Relaxed surfaces of NdIr2 (Fd-3m)

Miller indices refer to the conventional cell with roughly a = 7.6 Å. A slab's termination, or an adsorbate's site, needn't be the most stable one. Unless it was free, the lattice is the bulk crystal's, which may come from another functional.

A (111) slab (16 Ir and 8 Nd atoms), relaxed in RPBE:
24
Lattice="5.4705 0 0 0 9.4752 0 0 0 24.4533" pbc="T T F"
Ir 1.368 0.759 7.93
Nd 4.103 2.194 8.313
Nd 1.368 7.209 8.427
Ir 1.368 2.411 9.964
Ir 2.755 4.76 10.004
Ir 5.45 4.76 10.004
Ir 4.103 7.089 10.046
Ir 2.742 9.456 10.058
Ir 5.464 9.456 10.058
Nd 4.103 2.362 11.676
Nd 1.368 7.115 11.725
Ir 1.368 3.99 12.188
Ir 4.103 8.644 12.265
Nd 4.103 5.519 12.728
Nd 1.368 0.796 12.777
Ir 0.007 3.177 14.395
Ir 2.728 3.177 14.395
Ir 1.368 5.545 14.407
Ir 0.02 7.873 14.449
Ir 2.715 7.873 14.449
Ir 4.103 0.747 14.489
Nd 4.103 5.425 16.026
Nd 1.368 0.965 16.14
Ir 4.103 2.399 16.524

A (111) slab with N added as an adsorbate (32 Ir, 1 N and 16 Nd atoms), relaxed in RPBE with the first 26 atoms held:
49
Lattice="5.4705 9.4752 0 -5.4705 9.4752 0 0 0 24.4533" pbc="T T F"
Ir -4.103 10.234 6.68
Ir 1.368 10.234 6.68
Nd -1.368 11.669 7.063
Nd 4.103 11.669 7.063
Nd -4.103 7.209 7.177
Nd 1.368 7.209 7.177
Ir 1.368 2.411 8.714
Ir 1.368 11.887 8.714
Ir -2.715 4.76 8.754
Ir -0.02 4.76 8.754
Ir -1.368 7.089 8.796
Ir -2.728 9.456 8.808
Ir -0.007 9.456 8.808
Ir 2.742 9.456 8.808
Ir -2.715 14.235 8.754
Ir -0.02 14.235 8.754
Ir -1.368 16.564 8.796
Ir -0.007 18.932 8.808
Nd -1.368 11.838 10.426
Nd 4.103 11.838 10.426
Nd -4.103 7.115 10.475
Nd 1.368 7.115 10.475
Ir 1.368 3.99 10.938
Ir 1.368 13.465 10.938
Ir -1.368 8.644 11.015
Ir 4.103 8.644 11.015
Nd -1.35 5.532 11.502
Nd -4.103 10.271 11.528
Nd -1.385 15.007 11.502
Nd 1.368 10.247 11.557
Ir 0 3.201 13.147
Ir 0.003 12.643 13.119
Ir 2.733 12.644 13.119
Ir -2.735 12.677 13.148
Ir -2.745 7.854 13.199
Ir 1.368 15.02 13.169
Ir 0.009 17.329 13.198
Ir 1.368 5.452 13.275
Ir -0.054 7.942 13.331
Ir 2.789 7.942 13.331
Ir -1.35 10.227 13.253
Ir 4.084 10.227 13.254
N 1.367 7.072 14.393
Nd -1.479 5.33 14.849
Nd -1.253 14.805 14.849
Nd -4.103 10.418 14.862
Nd 1.368 10.604 14.978
Ir -1.37 2.406 15.29
Ir -1.366 11.881 15.29

A (111) slab with N added as an adsorbate (32 Ir, 1 N and 16 Nd atoms), relaxed in RPBE with the first 26 atoms held:
49
Lattice="5.4705 9.4752 0 -5.4705 9.4752 0 0 0 24.4533" pbc="T T F"
Ir -4.103 10.234 6.68
Ir 1.368 10.234 6.68
Nd -1.368 11.669 7.063
Nd 4.103 11.669 7.063
Nd -4.103 7.209 7.177
Nd 1.368 7.209 7.177
Ir 1.368 2.411 8.714
Ir 1.368 11.887 8.714
Ir -2.715 4.76 8.754
Ir -0.02 4.76 8.754
Ir -1.368 7.089 8.796
Ir -2.728 9.456 8.808
Ir -0.007 9.456 8.808
Ir 2.742 9.456 8.808
Ir -2.715 14.235 8.754
Ir -0.02 14.235 8.754
Ir -1.368 16.564 8.796
Ir -0.007 18.932 8.808
Nd -1.368 11.838 10.426
Nd 4.103 11.838 10.426
Nd -4.103 7.115 10.475
Nd 1.368 7.115 10.475
Ir 1.368 3.99 10.938
Ir 1.368 13.465 10.938
Ir -1.368 8.644 11.015
Ir 4.103 8.644 11.015
Nd -1.368 5.511 11.483
Nd 1.374 10.278 11.532
Nd -1.366 14.994 11.48
Nd -4.104 10.271 11.575
Ir 0.021 12.648 13.148
Ir 0.032 3.171 13.165
Ir 1.352 5.539 13.152
Ir -2.743 7.873 13.201
Ir 0.021 7.865 13.191
Ir 2.713 7.876 13.204
Ir -1.34 10.228 13.229
Ir 4.087 10.199 13.242
Ir -2.756 12.639 13.167
Ir 2.681 12.688 13.235
Ir 1.39 15.028 13.162
Ir 0.03 17.378 13.213
Nd -1.369 5.396 14.797
Nd -1.374 14.943 14.769
Nd 1.385 10.428 14.913
Nd -4.012 10.401 15.049
Ir -1.229 2.295 15.27
Ir -1.339 11.906 15.268
N -0.286 1.876 16.685

A (111) slab with N added as an adsorbate (32 Ir, 1 N and 16 Nd atoms), relaxed in RPBE with the first 26 atoms held:
49
Lattice="5.4705 9.4752 0 -5.4705 9.4752 0 0 0 24.4533" pbc="T T F"
Ir -4.103 10.234 6.68
Ir 1.368 10.234 6.68
Nd -1.368 11.669 7.063
Nd 4.103 11.669 7.063
Nd -4.103 7.209 7.177
Nd 1.368 7.209 7.177
Ir 1.368 2.411 8.714
Ir 1.368 11.887 8.714
Ir -2.715 4.76 8.754
Ir -0.02 4.76 8.754
Ir -1.368 7.089 8.796
Ir -2.728 9.456 8.808
Ir -0.007 9.456 8.808
Ir 2.742 9.456 8.808
Ir -2.715 14.235 8.754
Ir -0.02 14.235 8.754
Ir -1.368 16.564 8.796
Ir -0.007 18.932 8.808
Nd -1.368 11.838 10.426
Nd 4.103 11.838 10.426
Nd -4.103 7.115 10.475
Nd 1.368 7.115 10.475
Ir 1.368 3.99 10.938
Ir 1.368 13.465 10.938
Ir -1.368 8.644 11.015
Ir 4.103 8.644 11.015
Nd -1.368 5.523 11.482
Nd -4.091 10.28 11.534
Nd 1.356 10.28 11.534
Nd -1.368 14.982 11.48
Ir 0.022 3.168 13.152
Ir 1.394 5.547 13.157
Ir -2.77 7.894 13.21
Ir 0.035 7.894 13.21
Ir 2.718 7.877 13.198
Ir 4.103 10.236 13.211
Ir 2.713 12.643 13.152
Ir -2.779 12.673 13.203
Ir 0.043 12.673 13.203
Ir 1.341 15.022 13.157
Ir 0.017 17.352 13.198
Ir -1.368 10.17 13.284
Nd -1.368 5.449 14.77
Nd -1.368 14.95 14.794
Nd -4.149 10.406 14.915
Nd 1.413 10.406 14.915
Ir -1.368 2.421 15.267
Ir -1.368 11.855 15.269
N -1.368 11.888 16.987

A (111) slab with O added as an adsorbate (32 Ir, 16 Nd and 1 O atoms), relaxed in RPBE with the first 26 atoms held:
49
Lattice="5.4705 9.4752 0 -5.4705 9.4752 0 0 0 24.4533" pbc="T T F"
Ir -4.103 10.234 6.68
Ir 1.368 10.234 6.68
Nd -1.368 11.669 7.063
Nd 4.103 11.669 7.063
Nd -4.103 7.209 7.177
Nd 1.368 7.209 7.177
Ir 1.368 2.411 8.714
Ir 1.368 11.887 8.714
Ir -2.715 4.76 8.754
Ir -0.02 4.76 8.754
Ir -1.368 7.089 8.796
Ir -2.728 9.456 8.808
Ir -0.007 9.456 8.808
Ir 2.742 9.456 8.808
Ir -2.715 14.235 8.754
Ir -0.02 14.235 8.754
Ir -1.368 16.564 8.796
Ir -0.007 18.932 8.808
Nd -1.368 11.838 10.426
Nd 4.103 11.838 10.426
Nd -4.103 7.115 10.475
Nd 1.368 7.115 10.475
Ir 1.368 3.99 10.938
Ir 1.368 13.465 10.938
Ir -1.368 8.644 11.015
Ir 4.103 8.644 11.015
Nd -1.367 5.518 11.477
Nd 1.359 10.278 11.532
Nd -1.367 14.984 11.485
Nd -4.106 10.27 11.591
Ir 2.706 12.641 13.139
Ir 0.015 3.167 13.172
Ir 1.376 5.536 13.155
Ir -2.768 7.887 13.196
Ir 0.02 7.877 13.203
Ir 2.71 7.866 13.194
Ir 4.055 10.224 13.23
Ir -2.751 12.653 13.165
Ir 0.035 12.67 13.235
Ir 1.342 15.015 13.17
Ir -0.001 17.334 13.193
Ir -1.343 10.206 13.25
Nd -1.376 5.455 14.769
Nd -1.36 14.852 14.792
Nd 1.324 10.449 14.912
Nd -4.186 10.395 15.088
Ir -1.546 11.762 15.27
Ir 4.059 11.895 15.266
O -2.634 11.179 16.684

A (111) slab with O added as an adsorbate (32 Ir, 16 Nd and 1 O atoms), relaxed in RPBE with the first 26 atoms held:
49
Lattice="5.4705 9.4752 0 -5.4705 9.4752 0 0 0 24.4533" pbc="T T F"
Ir -4.103 10.234 6.68
Ir 1.368 10.234 6.68
Nd -1.368 11.669 7.063
Nd 4.103 11.669 7.063
Nd -4.103 7.209 7.177
Nd 1.368 7.209 7.177
Ir 1.368 2.411 8.714
Ir 1.368 11.887 8.714
Ir -2.715 4.76 8.754
Ir -0.02 4.76 8.754
Ir -1.368 7.089 8.796
Ir -2.728 9.456 8.808
Ir -0.007 9.456 8.808
Ir 2.742 9.456 8.808
Ir -2.715 14.235 8.754
Ir -0.02 14.235 8.754
Ir -1.368 16.564 8.796
Ir -0.007 18.932 8.808
Nd -1.368 11.838 10.426
Nd 4.103 11.838 10.426
Nd -4.103 7.115 10.475
Nd 1.368 7.115 10.475
Ir 1.368 3.99 10.938
Ir 1.368 13.465 10.938
Ir -1.368 8.644 11.015
Ir 4.103 8.644 11.015
Nd -1.368 5.52 11.48
Nd -4.09 10.28 11.534
Nd 1.354 10.28 11.534
Nd -1.368 14.978 11.481
Ir 0.026 3.166 13.156
Ir 1.391 5.544 13.156
Ir -2.766 7.896 13.207
Ir 0.027 7.895 13.207
Ir 2.716 7.879 13.198
Ir 4.102 10.234 13.212
Ir 2.707 12.641 13.155
Ir -2.768 12.655 13.221
Ir 0.031 12.655 13.222
Ir 1.341 15.019 13.157
Ir 0.016 17.354 13.199
Ir -1.369 10.202 13.29
Nd -1.369 5.448 14.766
Nd -1.369 14.94 14.78
Nd -4.146 10.393 14.907
Nd 1.406 10.394 14.906
Ir -1.369 2.414 15.265
Ir -1.37 11.852 15.286
O -1.377 11.801 17.07

A (311) slab (32 Ir and 16 Nd atoms), relaxed in RPBE:
48
Lattice="9.4752 0 0 3.1584 10.4752 0 0 0 24.8505" pbc="T T F"
Ir 3.931 5.953 8.108
Nd 7.209 2.162 8.542
Nd 8.887 7.261 8.547
Ir 4.729 0.018 8.953
Nd 3.784 3.07 9.039
Ir 6.192 5.261 8.98
Ir 9.451 0.084 9.149
Ir 11.057 5.253 9.114
Ir 2.378 7.85 9.109
Nd 5.44 8.427 9.056
Ir 10.21 2.56 9.153
Ir 8.628 4.518 9.949
Ir 10.213 9.79 9.987
Nd 2.388 0.709 11.011
Nd 3.972 5.94 11.019
Ir 5.545 1.191 11.217
Ir 6.283 3.783 11.176
Ir 7.103 6.46 11.158
Ir 7.934 9.024 11.206
Ir 3.176 9.043 11.342
Ir 1.589 3.806 11.352
Nd 8.686 1.67 11.59
Nd 10.307 6.889 11.61
Ir 3.941 3.099 12.444
Ir 5.534 8.329 12.406
Nd 8.643 4.538 13.24
Nd 10.264 9.757 13.26
Ir 6.299 2.384 13.509
Ir 7.886 7.622 13.499
Ir 1.541 2.404 13.644
Ir 3.931 10.237 13.634
Ir 2.372 4.968 13.693
Ir 3.193 7.645 13.675
Nd 3.929 0.243 13.84
Nd 5.504 5.487 13.831
Ir 8.738 1.637 14.863
Ir 10.322 6.909 14.901
Ir 6.341 0.868 15.701
Ir 7.097 3.577 15.742
Ir 7.893 6.175 15.737
Ir 8.74 8.867 15.698
Nd 4.035 3 15.794
Nd 5.691 8.357 15.812
Ir 1.588 0.934 15.897
Ir 3.283 6.167 15.871
Nd 10.064 4.166 16.303
Nd 11.742 9.265 16.308
Ir 5.544 5.475 16.742

A (311) slab with N added as an adsorbate (32 Ir, 1 N and 16 Nd atoms), relaxed in RPBE with the first 25 atoms held:
49
Lattice="9.4752 0 0 3.1584 10.4752 0 0 0 24.8505" pbc="T T F"
Ir 3.931 5.953 6.858
Nd 7.209 2.162 7.292
Nd 8.887 7.261 7.297
Ir 4.729 0.018 7.703
Ir 6.192 5.261 7.73
Nd 3.784 3.07 7.789
Nd 5.44 8.427 7.806
Ir 9.451 0.084 7.899
Ir 10.21 2.56 7.903
Ir 11.057 5.253 7.864
Ir 2.378 7.85 7.859
Ir 8.628 4.518 8.699
Ir 10.213 9.79 8.737
Nd 2.388 0.709 9.761
Nd 3.972 5.94 9.769
Ir 6.283 3.783 9.926
Ir 7.103 6.46 9.908
Ir 5.545 1.191 9.967
Ir 7.934 9.024 9.956
Ir 1.589 3.806 10.102
Ir 3.176 9.043 10.092
Nd 8.686 1.67 10.34
Nd 10.307 6.889 10.36
Ir 3.941 3.099 11.194
Ir 5.534 8.329 11.156
Nd 8.655 4.523 11.984
Nd 10.277 9.757 12.035
Ir 7.91 7.599 12.24
Ir 6.271 2.381 12.253
Ir 2.376 4.961 12.435
Ir 3.916 10.231 12.392
Ir 1.647 2.436 12.484
Ir 3.204 7.671 12.466
Nd 3.896 0.189 12.609
Nd 5.51 5.512 12.596
Ir 8.702 1.678 13.615
Ir 10.309 6.897 13.612
Ir 6.333 0.836 14.432
Ir 7.098 3.572 14.464
Ir 7.905 6.131 14.489
Ir 8.726 8.841 14.453
Nd 4.031 2.973 14.554
Ir 3.28 6.12 14.613
Ir 1.392 0.941 14.712
Nd 5.751 8.295 14.806
Nd 10.11 4.21 15.073
Nd 11.777 9.188 15.162
Ir 5.53 5.414 15.523
N 4.554 10.048 15.906

A (311) slab with N added as an adsorbate (32 Ir, 1 N and 16 Nd atoms), relaxed in RPBE with the first 25 atoms held:
49
Lattice="9.4752 0 0 3.1584 10.4752 0 0 0 24.8505" pbc="T T F"
Ir 3.931 5.953 6.858
Nd 7.209 2.162 7.292
Nd 8.887 7.261 7.297
Ir 4.729 0.018 7.703
Ir 6.192 5.261 7.73
Nd 3.784 3.07 7.789
Nd 5.44 8.427 7.806
Ir 9.451 0.084 7.899
Ir 10.21 2.56 7.903
Ir 11.057 5.253 7.864
Ir 2.378 7.85 7.859
Ir 8.628 4.518 8.699
Ir 10.213 9.79 8.737
Nd 2.388 0.709 9.761
Nd 3.972 5.94 9.769
Ir 6.283 3.783 9.926
Ir 7.103 6.46 9.908
Ir 5.545 1.191 9.967
Ir 7.934 9.024 9.956
Ir 1.589 3.806 10.102
Ir 3.176 9.043 10.092
Nd 8.686 1.67 10.34
Nd 10.307 6.889 10.36
Ir 3.941 3.099 11.194
Ir 5.534 8.329 11.156
Nd 8.644 4.536 11.992
Nd 10.299 9.75 12.06
Ir 7.877 7.625 12.249
Ir 6.282 2.389 12.264
Ir 1.546 2.404 12.4
Ir 2.364 4.968 12.44
Ir 3.195 7.639 12.417
Ir 3.949 10.247 12.373
Nd 3.978 0.231 12.614
Nd 5.495 5.484 12.575
Ir 8.745 1.669 13.583
Ir 10.323 6.878 13.634
Nd 3.974 3.03 14.521
Ir 7.056 3.575 14.513
Ir 7.878 6.188 14.505
Nd 5.677 8.352 14.524
Ir 1.587 0.885 14.642
Ir 6.435 0.992 14.591
Ir 3.278 6.186 14.626
Ir 8.766 8.715 14.59
Nd 10.025 4.186 15.07
Nd 11.838 9.234 15.189
Ir 5.541 5.476 15.476
N 9.581 9.973 15.752

A (311) slab with O added as an adsorbate (32 Ir, 16 Nd and 1 O atoms), relaxed in RPBE with the first 25 atoms held:
49
Lattice="9.4752 0 0 3.1584 10.4752 0 0 0 24.8505" pbc="T T F"
Ir 3.931 5.953 6.858
Nd 7.209 2.162 7.292
Nd 8.887 7.261 7.297
Ir 4.729 0.018 7.703
Ir 6.192 5.261 7.73
Nd 3.784 3.07 7.789
Nd 5.44 8.427 7.806
Ir 9.451 0.084 7.899
Ir 10.21 2.56 7.903
Ir 11.057 5.253 7.864
Ir 2.378 7.85 7.859
Ir 8.628 4.518 8.699
Ir 10.213 9.79 8.737
Nd 2.388 0.709 9.761
Nd 3.972 5.94 9.769
Ir 6.283 3.783 9.926
Ir 7.103 6.46 9.908
Ir 5.545 1.191 9.967
Ir 7.934 9.024 9.956
Ir 1.589 3.806 10.102
Ir 3.176 9.043 10.092
Nd 8.686 1.67 10.34
Nd 10.307 6.889 10.36
Ir 3.941 3.099 11.194
Ir 5.534 8.329 11.156
Nd 8.651 4.524 11.98
Nd 10.276 9.747 12.037
Ir 7.907 7.594 12.245
Ir 6.285 2.375 12.252
Ir 2.372 4.969 12.43
Ir 3.926 10.235 12.389
Ir 1.624 2.439 12.49
Ir 3.202 7.671 12.465
Nd 3.895 0.179 12.607
Nd 5.509 5.514 12.598
Ir 8.719 1.658 13.591
Ir 10.319 6.901 13.641
Ir 6.339 0.831 14.433
Nd 4.029 2.955 14.527
Ir 7.096 3.556 14.474
Ir 7.919 6.116 14.484
Ir 8.713 8.842 14.455
Ir 3.281 6.106 14.61
Ir 1.461 0.904 14.676
Nd 5.735 8.3 14.84
Nd 10.105 4.153 15.047
Nd 11.807 9.229 15.165
Ir 5.537 5.402 15.512
O 4.455 9.825 15.981
